Relaxed crystal structures

ZnO (P63/m), relaxed in HSE06:
{"group": "P6_3/m", "cell": {"a": 7.728, "c": 3.336}, "sites": [["Zn", "6h", 0.3268, 0.4044, 0.75], ["O", "6h", 0.0802, 0.4053, 0.75]]}

ZnO (P31m), relaxed in HSE06:
{"group": "P31m", "cell": {"a": 11.33, "c": 5.241}, "sites": [["Zn", "6d", 0.3319, 0.1676, 0], ["O", "6d", 0.3372, 0.1706, 0.3808], ["Zn", "3c", 0.4972, 0, 0.0007], ["O", "3c", 0.4984, 0, 0.3827], ["Zn", "2b", "1/3", "2/3", -0.0004], ["O", "2b", "1/3", "2/3", 0.3799], ["Zn", "3c", 0.2049, 0, 0.5275], ["O", "3c", 0.1826, 0, 0.8777], ["Zn", "3c", 0.6647, 0, 0.5058], ["O", "3c", 0.6637, 0, 0.8835], ["Zn", "6d", 0.5045, 0.1687, 0.504], ["O", "6d", 0.5018, 0.1681, 0.8815]]}

ZnO (I-43d), relaxed in HSE06:
{"group": "I-43d", "cell": {"a": 6.5}, "sites": [["Zn", "12a", 0.375, 0, 0.25], ["O", "12b", 0.875, 0, 0.25]]}
